Relaxed point defects in SnO2 (P42/mnm)

Each is one defect in a periodic cell, named by the atoms that it adds and removes. Nearby atoms may have rearranged, and its site needn't be the most stable one. Unless it was free, the lattice is the bulk crystal's, which may come from another functional.

One interstitial Fe atom (FeO48Sn24, charge +2, atomic moments summing to 3.9 μB), loosely relaxed in r2SCAN:
73
Lattice="9.52 0 0 0 9.52 0 0 0 9.6024" pbc="T T T"
Sn 9.279 0.037 0.009
O 6.273 1.488 0.01
O 1.346 1.61 0.01
O 3.344 3.303 0.01
O 8.107 3.26 0.01
Sn 9.496 4.749 0.009
Sn 4.784 4.77 0.01
O 1.416 6.215 0.01
O 6.174 6.258 0.01
O 3.414 7.908 0.009
O 8.007 8.03 0.01
Fe 2.38 9.519 0.009
Sn 5.001 9.481 0.01
O 3.737 0.844 1.512
O 1.021 8.673 1.513
Sn 7.143 2.422 1.636
Sn 2.403 2.505 1.644
O 0.95 3.909 1.626
O 5.718 3.871 1.609
O 3.809 5.609 1.626
O 8.563 5.648 1.609
Sn 2.357 7.015 1.644
Sn 7.137 7.096 1.636
O 8.545 0.911 1.655
O 5.737 8.608 1.654
Sn 0.041 0.003 3.21
O 1.455 1.493 3.178
O 6.143 1.484 3.189
O 3.368 3.278 3.242
O 8.082 3.268 3.233
Sn 4.795 4.763 3.232
Sn 9.485 4.756 3.232
O 1.391 6.24 3.241
O 6.198 6.251 3.233
O 3.306 8.025 3.178
O 8.137 8.035 3.189
Sn 4.72 9.515 3.208
O 3.771 0.876 4.81
O 8.584 0.885 4.811
Sn 7.119 2.331 4.811
Sn 2.364 2.375 4.812
O 5.728 3.847 4.811
O 0.94 3.851 4.811
O 3.82 5.668 4.812
O 8.552 5.671 4.812
Sn 2.397 7.143 4.81
Sn 7.161 7.187 4.811
O 0.989 8.642 4.811
O 5.697 8.633 4.81
Sn 0.041 0.003 6.412
O 1.454 1.493 6.444
O 6.143 1.483 6.433
O 3.369 3.278 6.381
O 8.082 3.267 6.389
Sn 4.796 4.762 6.39
Sn 9.485 4.756 6.39
O 1.392 6.241 6.38
O 6.199 6.25 6.39
O 3.306 8.025 6.444
O 8.138 8.035 6.433
Sn 4.719 9.515 6.411
O 8.544 0.91 7.967
Sn 7.144 2.422 7.986
Sn 2.404 2.503 7.978
O 0.951 3.91 7.996
O 5.718 3.87 8.014
O 3.81 5.609 7.996
O 8.563 5.648 8.014
Sn 2.357 7.013 7.978
Sn 7.137 7.096 7.986
O 5.735 8.608 7.966
O 3.74 0.845 8.108
O 1.024 8.675 8.11

One interstitial Fe atom (FeO48Sn24, charge +4, atomic moments summing to 3.9 μB), relaxed in r2SCAN:
73
Lattice="9.52 0 0 0 9.52 0 0 0 9.6024" pbc="T T T"
Fe 2.368 0.002 0.009
Sn 9.153 0.05 0.01
O 1.383 1.494 0.009
O 6.285 1.512 0.01
O 3.322 3.284 0.01
O 8.11 3.252 0.01
Sn 4.773 4.772 0.01
Sn 9.482 4.752 0.01
O 1.412 6.24 0.01
O 6.144 6.273 0.01
O 3.352 8.029 0.01
O 7.967 8.012 0.01
Sn 5.102 9.473 0.008
O 3.64 0.772 1.395
O 1.091 8.75 1.398
Sn 7.128 2.462 1.646
O 0.938 3.898 1.615
O 5.696 3.893 1.61
O 3.796 5.627 1.615
O 8.558 5.632 1.609
Sn 7.124 7.062 1.647
O 8.537 0.934 1.669
Sn 2.411 2.541 1.669
Sn 2.321 6.983 1.671
O 5.715 8.59 1.668
Sn 0.02 0.041 3.226
O 1.466 1.488 3.163
O 6.09 1.485 3.159
O 3.391 3.266 3.247
O 8.061 3.257 3.249
Sn 9.465 4.738 3.242
Sn 4.787 4.786 3.241
O 1.34 6.258 3.248
O 6.19 6.267 3.249
O 3.267 8.035 3.163
O 8.162 8.039 3.16
Sn 4.713 9.482 3.225
O 3.753 0.852 4.81
O 8.545 0.898 4.812
Sn 7.06 2.323 4.811
Sn 2.368 2.372 4.81
O 0.946 3.845 4.811
O 5.71 3.859 4.811
O 3.786 5.679 4.812
O 8.542 5.664 4.812
Sn 2.363 7.151 4.811
Sn 7.192 7.201 4.81
O 5.707 8.626 4.81
O 0.979 8.671 4.811
Sn 0.021 0.041 6.396
O 3.392 3.266 6.374
O 8.061 3.257 6.373
Sn 9.465 4.737 6.381
Sn 4.788 4.785 6.381
O 1.341 6.257 6.375
O 6.192 6.266 6.373
Sn 4.713 9.483 6.395
O 1.467 1.488 6.459
O 6.09 1.485 6.462
O 3.266 8.036 6.459
O 8.163 8.039 6.462
O 8.538 0.934 7.954
Sn 2.412 2.541 7.952
Sn 7.128 2.461 7.976
O 0.938 3.898 8.007
O 5.696 3.892 8.013
O 3.796 5.625 8.007
O 8.558 5.632 8.013
Sn 2.322 6.982 7.952
Sn 7.124 7.062 7.975
O 5.716 8.59 7.952
O 3.642 0.774 8.223
O 1.093 8.75 8.226

One interstitial Fe atom (FeO48Sn24), loosely relaxed in r2SCAN:
73
Lattice="9.52 0 0 0 9.52 0 0 0 9.6024" pbc="T T T"
Fe 2.379 0 0.01
Sn 9.29 0.075 0.011
O 6.245 1.484 0.01
O 1.326 1.611 0.015
O 8.116 3.246 0.01
O 3.353 3.303 0.01
Sn 9.499 4.746 0.01
Sn 4.781 4.773 0.01
O 1.408 6.215 0.009
O 6.163 6.273 0.01
O 3.434 7.91 0.005
O 8.035 8.036 0.009
Sn 4.991 9.443 0.008
O 3.645 0.782 1.445
O 1.113 8.735 1.438
Sn 7.135 2.418 1.634
Sn 2.39 2.482 1.631
O 0.952 3.907 1.627
O 5.734 3.886 1.603
O 3.809 5.612 1.631
O 8.546 5.633 1.607
Sn 2.372 7.038 1.627
Sn 7.146 7.101 1.632
O 8.529 0.906 1.673
O 5.747 8.61 1.668
Sn 0.056 0.011 3.209
O 1.447 1.506 3.195
O 6.106 1.494 3.178
O 3.388 3.261 3.223
O 8.082 3.262 3.237
Sn 4.798 4.762 3.23
Sn 9.483 4.757 3.23
O 1.373 6.258 3.22
O 6.199 6.256 3.237
O 3.314 8.011 3.193
O 8.173 8.024 3.178
Sn 4.701 9.511 3.207
O 3.757 0.877 4.813
O 8.566 0.871 4.814
Sn 7.107 2.317 4.811
Sn 2.379 2.397 4.812
O 5.733 3.846 4.809
O 0.961 3.874 4.809
O 3.8 5.644 4.814
O 8.548 5.672 4.813
Sn 2.381 7.12 4.81
Sn 7.174 7.201 4.811
O 1.003 8.641 4.807
O 5.715 8.647 4.805
Sn 0.058 0.008 6.412
O 1.447 1.506 6.429
O 6.107 1.494 6.444
O 3.388 3.259 6.403
O 8.082 3.262 6.384
Sn 4.798 4.76 6.393
Sn 9.483 4.756 6.392
O 1.373 6.257 6.4
O 6.199 6.257 6.385
O 3.314 8.012 6.427
O 8.174 8.024 6.444
Sn 4.705 9.506 6.409
O 5.75 8.612 7.947
O 8.534 0.909 7.953
Sn 7.135 2.418 7.988
Sn 2.389 2.479 7.995
O 0.952 3.905 7.992
O 5.735 3.886 8.016
O 3.809 5.612 7.995
O 8.546 5.632 8.019
Sn 2.371 7.037 7.991
Sn 7.145 7.099 7.989
O 3.645 0.78 8.187
O 1.116 8.737 8.177

One interstitial Fe atom (FeO48Sn24, charge +1, atomic moments summing to 3 μB), loosely relaxed in r2SCAN:
73
Lattice="9.52 0 0 0 9.52 0 0 0 9.6024" pbc="T T T"
Sn 9.271 0.035 0.009
O 6.279 1.49 0.01
O 1.344 1.604 0.007
O 3.34 3.305 0.011
O 8.104 3.271 0.009
Sn 4.78 4.768 0.011
Sn 9.5 4.75 0.009
O 1.42 6.214 0.009
O 6.177 6.247 0.01
O 3.416 7.914 0.013
O 8.001 8.028 0.009
Fe 2.38 9.519 0.01
Sn 5.009 9.483 0.011
O 3.752 0.853 1.518
O 1.011 8.666 1.511
Sn 7.144 2.425 1.637
Sn 2.405 2.498 1.647
O 0.95 3.903 1.624
O 5.714 3.867 1.609
O 3.81 5.613 1.628
O 8.569 5.652 1.61
Sn 2.356 7.018 1.648
Sn 7.137 7.092 1.638
O 8.544 0.918 1.658
O 5.74 8.601 1.658
Sn 0.038 0 3.211
O 1.454 1.487 3.179
O 6.148 1.482 3.19
O 3.364 3.284 3.245
O 8.08 3.277 3.234
Sn 4.791 4.76 3.233
Sn 9.489 4.756 3.232
O 1.396 6.234 3.245
O 6.2 6.241 3.234
O 3.306 8.031 3.18
O 8.133 8.037 3.19
Sn 4.723 9.517 3.213
O 3.774 0.882 4.812
O 8.584 0.892 4.811
Sn 7.12 2.334 4.811
Sn 2.362 2.373 4.811
O 0.936 3.844 4.81
O 5.725 3.843 4.811
O 3.824 5.674 4.813
O 8.555 5.675 4.811
Sn 2.399 7.146 4.811
Sn 7.161 7.184 4.81
O 0.987 8.636 4.809
O 5.696 8.626 4.81
Sn 0.038 0.001 6.408
O 1.454 1.488 6.442
O 6.148 1.482 6.432
O 3.365 3.283 6.378
O 8.08 3.277 6.388
Sn 4.791 4.761 6.39
Sn 9.488 4.758 6.389
O 1.397 6.235 6.377
O 6.201 6.241 6.388
O 3.306 8.031 6.443
O 8.132 8.036 6.431
Sn 4.723 9.518 6.41
O 8.541 0.917 7.963
Sn 7.143 2.426 7.985
Sn 2.405 2.5 7.975
O 0.95 3.905 7.994
O 5.711 3.866 8.012
O 3.81 5.615 7.998
O 8.567 5.652 8.014
Sn 2.355 7.02 7.975
Sn 7.136 7.093 7.985
O 5.736 8.601 7.963
O 3.749 0.852 8.11
O 1.008 8.666 8.104

One interstitial Fe atom (FeO48Sn24, charge +3, atomic moments summing to 2.9 μB), relaxed in r2SCAN:
73
Lattice="9.52 0 0 0 9.52 0 0 0 9.6024" pbc="T T T"
Sn 9.225 0.061 0.007
O 1.366 1.537 0.009
O 6.28 1.488 0.01
O 8.114 3.248 0.01
O 3.336 3.297 0.01
Sn 9.493 4.748 0.01
Sn 4.787 4.77 0.01
O 1.424 6.221 0.01
O 6.167 6.271 0.01
O 3.394 7.982 0.01
O 8 8.03 0.01
Fe 2.38 9.519 0.009
Sn 5.055 9.457 0.01
O 3.673 0.789 1.434
O 1.094 8.733 1.428
Sn 7.137 2.436 1.641
O 0.944 3.894 1.619
O 5.714 3.881 1.608
O 3.817 5.624 1.62
O 8.566 5.638 1.608
Sn 7.143 7.082 1.641
O 8.544 0.918 1.668
Sn 2.41 2.517 1.653
Sn 2.352 7.002 1.652
O 5.737 8.599 1.669
Sn 0.042 0.024 3.217
O 1.469 1.489 3.174
O 6.113 1.484 3.174
O 3.387 3.269 3.238
O 8.074 3.26 3.241
Sn 9.481 4.745 3.235
Sn 4.8 4.774 3.236
O 1.372 6.251 3.236
O 6.207 6.258 3.24
O 3.293 8.028 3.174
O 8.169 8.034 3.173
Sn 4.718 9.496 3.217
O 3.768 0.864 4.811
O 8.57 0.889 4.811
Sn 7.094 2.324 4.811
Sn 2.377 2.378 4.811
O 0.952 3.85 4.811
O 5.722 3.851 4.812
O 3.809 5.668 4.812
O 8.558 5.667 4.811
Sn 2.383 7.14 4.81
Sn 7.187 7.194 4.81
O 5.711 8.629 4.81
O 0.992 8.655 4.81
Sn 0.043 0.023 6.404
O 1.468 1.49 6.448
O 6.111 1.485 6.449
O 3.388 3.268 6.386
O 8.073 3.26 6.382
Sn 9.48 4.744 6.387
Sn 4.8 4.773 6.388
O 1.373 6.249 6.384
O 6.207 6.258 6.382
O 3.292 8.028 6.448
O 8.167 8.034 6.448
Sn 4.719 9.494 6.404
O 8.544 0.919 7.952
Sn 7.136 2.436 7.982
Sn 2.409 2.517 7.97
O 0.943 3.895 8.003
O 5.714 3.88 8.015
O 3.816 5.624 8.004
O 8.567 5.638 8.015
Sn 2.35 7.001 7.97
Sn 7.144 7.082 7.982
O 5.736 8.6 7.953
O 3.666 0.786 8.193
O 1.088 8.728 8.186
